Relaxed point defects in Bi2OSe2 (P4/nmm)

Each is one defect in a periodic cell, named by the atoms that it adds and removes. Nearby atoms may have rearranged, and its site needn't be the most stable one. Unless it was free, the lattice is the bulk crystal's, which may come from another functional.

Ge in place of one Bi atom (Bi31GeO16Se32, charge +1), loosely relaxed in r2SCAN+rVV10:
80
Lattice="8.0802 8.0802 0 -8.0802 8.0802 0 0 0 14.6206" pbc="T T T"
O -5.042 5.068 0.006
O 3.038 5.057 -0.001
O -1.007 9.104 0.003
O 3.03 9.104 0.004
O -1.014 13.148 0.004
Bi -3.028 5.064 1.241
Bi 1.014 5.062 1.217
Bi 5.056 5.065 1.24
Bi -7.068 9.09 1.204
Bi -3.023 9.101 1.222
Bi 1.013 9.103 1.227
Bi 5.05 9.1 1.222
Bi 1.013 13.151 1.225
Se -1.014 3.036 2.668
Se 3.027 3.036 2.665
Se -5.048 7.076 2.669
Se -1.016 7.072 2.67
Se 3.028 7.071 2.671
Se 7.063 7.073 2.671
Se -1.016 11.12 2.671
Se 3.031 11.12 2.671
Bi -0.978 2.994 5.303
Bi -5.058 7.065 5.318
Bi -0.995 7.063 5.316
Bi 3.023 7.063 5.316
Bi -5.076 11.075 5.296
Bi -1.003 11.102 5.322
Bi 3.032 11.101 5.32
Bi -0.991 15.146 5.321
Se -3.015 5.024 5.865
Se 0.995 5.029 5.862
Se 5.007 5.017 5.872
Se -7.088 9.032 5.866
Se -3.044 9.072 5.865
Se 1 9.087 5.861
Se 5.035 9.072 5.86
Se 0.997 13.112 5.858
Se -0.814 2.797 8.819
Se -5.101 7.107 8.802
Se -1.007 7.094 8.759
Se 3.043 7.091 8.768
Se -5.268 10.849 8.807
Se -1.044 11.132 8.778
Se 3.072 11.141 8.78
Se -0.932 15.215 8.798
Bi 1.006 5.11 9.3
Bi -3.114 5.155 9.286
Bi 5.162 5.161 9.291
Bi -3.031 9.096 9.323
Bi 1.007 9.128 9.282
Bi 5.05 9.103 9.325
Bi 1.007 13.165 9.302
Ge 0.984 1.394 9.626
Se 1.019 1.029 11.864
Se -3.041 5.093 11.916
Se 1.022 5.092 11.932
Se 5.075 5.092 11.915
Se -3.013 9.112 11.946
Se 1.02 9.114 11.926
Se 5.045 9.109 11.947
Se 1.019 13.151 11.936
Bi -1.035 3.053 13.423
Bi 3.052 3.052 13.425
Bi -5.019 7.049 13.41
Bi -1.004 7.087 13.398
Bi 3.021 7.087 13.399
Bi 7.041 7.051 13.41
Bi -1.002 11.119 13.4
Bi 3.02 11.119 13.402
O -1.005 1.03 14.608
O -3.03 3.047 14.612
O 1.012 3.031 14.586
O -1.014 5.054 14.619
O -7.069 7.09 14.592
O -3.03 7.076 14.613
O 1.01 7.078 14.612
O 5.052 7.077 14.612
O -5.052 9.109 14.607
O -3.029 11.128 14.61
O 1.01 11.127 14.615

Ge in place of one Bi atom (Bi31GeO16Se32, charge +3), loosely relaxed in r2SCAN+rVV10:
80
Lattice="8.0802 8.0802 0 -8.0802 8.0802 0 0 0 14.6206" pbc="T T T"
O -3.004 3.01 0.027
O -0.992 5.045 0.038
O 3.017 5.044 0.04
O -5.063 5.066 0.039
O -3.029 7.091 0.026
O 5.076 7.095 0.027
O -3.031 11.094 0.028
O -0.994 13.145 0.04
O 1.022 7.078 0.06
O -1.002 9.094 0.075
O 3.037 9.094 0.075
O 1.021 11.109 0.06
Bi -3.006 5.067 1.322
Bi 1.037 5.07 1.283
Bi -3 9.1 1.285
Bi 1.029 9.097 1.288
Bi 5.067 9.1 1.281
Bi -3.004 13.134 1.321
Bi 1.039 13.129 1.281
Se -1.023 3.041 2.669
Se 3.006 3.026 2.667
Se -5.072 7.074 2.667
Se -1.035 7.062 2.691
Se 3.019 7.054 2.693
Se 7.056 7.059 2.677
Se -1.035 11.113 2.691
Se 3.021 11.13 2.691
Bi -1.036 3.028 5.264
Bi 3.011 3.033 5.264
Bi -5.067 7.052 5.264
Bi -1.03 7.066 5.346
Bi 3.002 7.066 5.348
Bi 7.043 7.055 5.275
Bi -1.029 11.099 5.345
Bi 3.001 11.099 5.347
Se -3.05 5.042 5.929
Se 0.984 5.017 5.908
Se 5.027 5.041 5.935
Se -3.063 9.083 5.913
Se 0.978 9.081 5.874
Se 5.036 9.082 5.906
Se 0.988 13.149 5.911
Se 0.992 1.001 6.006
Se 3.024 7.066 8.742
Se 3.024 11.106 8.74
Se -1.016 3.029 8.786
Se -5.037 7.069 8.796
Se -0.996 7.069 8.756
Se -5.038 11.108 8.797
Se -0.993 11.107 8.757
Se -1.014 15.142 8.792
Bi 5.046 5.046 9.298
Bi -3.034 5.053 9.295
Bi -7.067 9.089 9.273
Bi 1.02 9.09 9.347
Bi 1.02 5.041 9.357
Bi -3.026 9.09 9.358
Bi 5.042 9.088 9.352
Bi 1.023 13.138 9.36
Se -7.037 9.097 11.944
Se -3.014 5.056 11.965
Se 1.033 5.085 11.993
Se -2.991 9.095 11.994
Se 1.029 9.096 11.996
Se 5.042 9.093 11.988
Se -3.016 13.132 11.967
Se 1.033 13.099 11.995
Bi -1.101 3.145 13.375
Bi 3.136 3.137 13.377
Bi -4.942 6.974 13.374
Bi -1.101 15.046 13.375
Bi -0.985 7.095 13.451
Bi 3.022 7.098 13.451
Bi -0.985 11.095 13.452
Bi 3.022 11.092 13.452
O -0.844 1.01 14.598
Ge 1.012 1.012 14.602
O 1.018 2.872 14.573
O -7.064 7.228 14.573
O -5.214 9.09 14.594

Ge in place of one Bi atom (Bi31GeO16Se32, atomic moments summing to 0.7 μB), loosely relaxed in r2SCAN+rVV10:
80
Lattice="8.0802 8.0802 0 -8.0802 8.0802 0 0 0 14.6206" pbc="T T T"
O -1.01 9.091 -0.001
O 3.03 9.091 -0.001
Bi 1.011 1.011 1.206
Bi 1.012 5.046 1.21
Bi -3.029 5.051 1.215
Bi 5.052 5.051 1.215
Bi -3.032 9.09 1.207
Bi 1.012 9.09 1.212
Bi 5.055 9.09 1.207
Bi 1.012 13.135 1.21
Se -1.013 3.027 2.681
Se 3.024 3.027 2.68
Se -5.056 7.07 2.68
Se -1.015 7.068 2.675
Se 3.024 7.069 2.675
Se 7.066 7.071 2.681
Se -1.016 11.108 2.675
Se 3.025 11.108 2.675
Bi -0.99 3.015 5.327
Bi -5.056 7.077 5.327
Bi -1.01 7.062 5.318
Bi 3.038 7.063 5.319
Bi -5.056 11.098 5.326
Bi -1.011 11.115 5.318
Bi 3.039 11.113 5.319
Bi -0.99 15.16 5.326
Se -3.036 5.046 5.864
Se 1.003 5.045 5.861
Se 5.042 5.048 5.865
Se -7.072 9.085 5.872
Se -3.038 9.087 5.859
Se 1.002 9.089 5.853
Se 5.042 9.086 5.859
Se 1.003 13.129 5.861
Se -0.874 2.906 8.82
Se -1.005 7.061 8.773
Se 3.056 7.066 8.778
Se -5.118 7.155 8.825
Se -5.123 11.022 8.813
Se -1.006 11.121 8.774
Se 3.056 11.119 8.777
Se -0.881 15.271 8.819
Bi 1.001 5.014 9.303
Bi 5.03 5.031 9.273
Bi -3.054 5.073 9.274
Bi -3.073 9.092 9.302
Bi 1.002 9.093 9.288
Bi 5.077 9.093 9.306
Bi 1 13.169 9.302
Ge 0.954 1.018 9.484
Se 1.009 1.014 11.837
Se -3.028 5.057 11.913
Se 1.014 5.057 11.944
Se -3.02 9.094 11.941
Se 1.018 9.093 11.932
Se 5.048 9.09 11.943
Se -3.027 13.13 11.913
Se 1.013 13.129 11.943
Bi -1.017 3.036 13.384
Bi 3.032 3.036 13.384
Bi -5.048 7.066 13.384
Bi -1.012 7.071 13.388
Bi 3.026 7.07 13.389
Bi 7.064 7.066 13.384
Bi -1.012 11.112 13.388
Bi 3.026 11.112 13.388
O -1.003 1.011 14.605
O -3.029 3.033 14.602
O 1.009 3.024 14.591
O -1.013 5.047 14.616
O 3.033 5.048 14.617
O -5.048 5.054 14.617
O -7.071 7.078 14.591
O -3.034 7.068 14.603
O 1.008 7.069 14.607
O 5.051 7.068 14.603
O -5.057 9.091 14.604
O -3.034 11.114 14.603
O 1.008 11.113 14.607
O -1.013 13.135 14.616

Ge in place of one Bi atom (Bi31GeO16Se32, charge +2, atomic moments summing to 0.7 μB), loosely relaxed in r2SCAN+rVV10:
80
Lattice="8.0802 8.0802 0 -8.0802 8.0802 0 0 0 14.6206" pbc="T T T"
O -3.007 3.011 0.023
O -0.992 5.042 0.036
O 3.018 5.043 0.039
O -5.061 5.064 0.036
O -3.032 7.095 0.026
O 5.073 7.095 0.024
O -3.033 11.094 0.027
O -0.991 13.145 0.037
O 1.017 7.078 0.062
O -1.002 9.095 0.075
O 3.036 9.094 0.075
O 1.018 11.11 0.059
Bi -3.013 5.063 1.328
Bi 1.031 5.056 1.283
Bi -3.013 9.1 1.283
Bi 1.025 9.097 1.285
Bi 5.073 9.098 1.276
Bi -3.01 13.138 1.33
Bi 1.032 13.133 1.281
Se -1.014 3.037 2.669
Se 3.023 3.038 2.675
Se -5.07 7.084 2.668
Se -1.028 7.06 2.694
Se 3.022 7.055 2.693
Se 7.074 7.075 2.678
Se -1.029 11.128 2.699
Se 3.03 11.133 2.697
Bi -1.02 3.031 5.273
Bi 3.026 3.036 5.274
Bi -5.061 7.058 5.273
Bi 3.013 7.068 5.349
Bi -1.015 15.141 5.285
Bi -1.011 7.068 5.352
Bi -1.014 11.105 5.357
Bi 3.015 11.104 5.355
Se -3.046 5.04 5.933
Se 0.992 5.021 5.909
Se 5.031 5.039 5.936
Se -3.061 9.076 5.899
Se 0.987 9.076 5.881
Se 5.039 9.078 5.891
Se 0.993 13.136 5.903
Se 0.997 0.995 5.997
Se -1.014 3.028 8.806
Se -5.044 7.063 8.818
Se -1 7.07 8.77
Se 3.029 7.067 8.77
Se 7.062 7.062 8.814
Se -5.041 11.105 8.823
Se -1.001 11.102 8.766
Se 3.026 11.108 8.762
Bi 0.993 1.01 9.248
Bi -3.035 5.05 9.286
Bi 5.042 5.042 9.29
Bi -3.028 9.09 9.349
Bi 1.003 9.09 9.34
Bi 5.038 9.091 9.346
Bi 1.002 13.127 9.349
Bi 1.003 5.045 9.35
Se -7.04 9.097 11.941
Se -3.021 5.056 11.958
Se 1.022 5.079 11.988
Se -2.996 9.093 11.985
Se 1.024 9.094 11.992
Se 5.04 9.088 11.981
Se -3.024 13.133 11.961
Se 1.022 13.104 11.987
Bi -1.106 3.147 13.367
Bi 3.139 3.139 13.373
Bi -4.939 6.97 13.37
Bi 3.019 11.092 13.45
Bi -1.107 15.039 13.368
Bi -0.984 7.097 13.452
Bi 3.018 7.096 13.453
Bi -0.985 11.094 13.451
O -0.843 1.011 14.586
Ge 1.012 1.012 14.577
O 1.012 2.871 14.565
O -7.067 7.232 14.564
O -5.215 9.092 14.587

Ge in place of one Bi atom (Bi31GeO16Se32, charge -1), loosely relaxed in r2SCAN+rVV10:
80
Lattice="8.0802 8.0802 0 -8.0802 8.0802 0 0 0 14.6206" pbc="T T T"
O -1.01 9.092 0
O 3.032 9.091 0
Bi 1.012 1.011 1.204
Bi 1.013 5.046 1.202
Bi -3.028 5.051 1.199
Bi -3.032 9.09 1.2
Bi 1.012 9.09 1.203
Bi 5.057 9.09 1.2
Bi -3.027 13.131 1.198
Bi 1.013 13.134 1.201
Se -1.019 3.026 2.693
Se 3.02 3.025 2.69
Se -5.061 7.069 2.688
Se -1.02 7.07 2.683
Se 3.023 7.069 2.682
Se 7.061 7.068 2.691
Se -1.02 11.109 2.682
Se 3.023 11.11 2.682
Bi -0.988 3.022 5.348
Bi 3.015 3.026 5.349
Bi -5.065 7.072 5.346
Bi -1.006 7.058 5.325
Bi 3.032 7.057 5.328
Bi -1.007 11.119 5.329
Bi 3.032 11.115 5.327
Bi -0.991 15.154 5.349
Se 1 9.085 5.846
Se 1.003 1.008 5.865
Se -3.036 5.046 5.854
Se 5.042 5.048 5.854
Se 0.999 5.053 5.865
Se -3.033 9.087 5.858
Se 5.039 9.087 5.858
Se 1.002 13.121 5.864
Se -0.954 2.978 8.839
Se -5.075 7.113 8.836
Se -0.996 7.076 8.775
Se 3.035 7.078 8.777
Se -5.072 11.068 8.828
Se -0.996 11.106 8.773
Se 3.04 11.105 8.773
Se -0.96 15.198 8.836
Bi 1.005 4.992 9.29
Bi -3.034 5.052 9.255
Bi 5.045 5.051 9.255
Bi -3.091 9.095 9.302
Bi 1.004 9.094 9.291
Bi 5.101 9.092 9.302
Bi 1.001 13.189 9.292
Ge 0.999 1.016 9.403
Se -7.063 9.092 11.849
Se -3.021 5.054 11.919
Se 1.016 5.057 11.948
Se 1.018 9.093 11.937
Se -3.02 13.134 11.92
Se 1.017 13.133 11.948
Se -3.023 9.093 11.951
Se 5.051 9.093 11.954
Bi -1.003 3.023 13.362
Bi 3.019 3.022 13.362
Bi -5.063 7.081 13.361
Bi -1.017 7.066 13.385
Bi 3.033 7.066 13.385
Bi 7.078 7.08 13.361
Bi -1.017 11.116 13.384
Bi 3.033 11.116 13.385
O -1.006 1.011 14.614
O -3.027 3.031 14.603
O 1.009 3.029 14.601
O -1.008 5.049 14.617
O 3.03 5.049 14.618
O -5.05 5.052 14.618
O -7.071 7.073 14.601
O -3.032 7.071 14.603
O 1.009 7.071 14.607
O 5.052 7.071 14.603
O -5.053 9.091 14.613
O -3.033 11.111 14.603
O 1.009 11.111 14.606
O -1.008 13.132 14.617
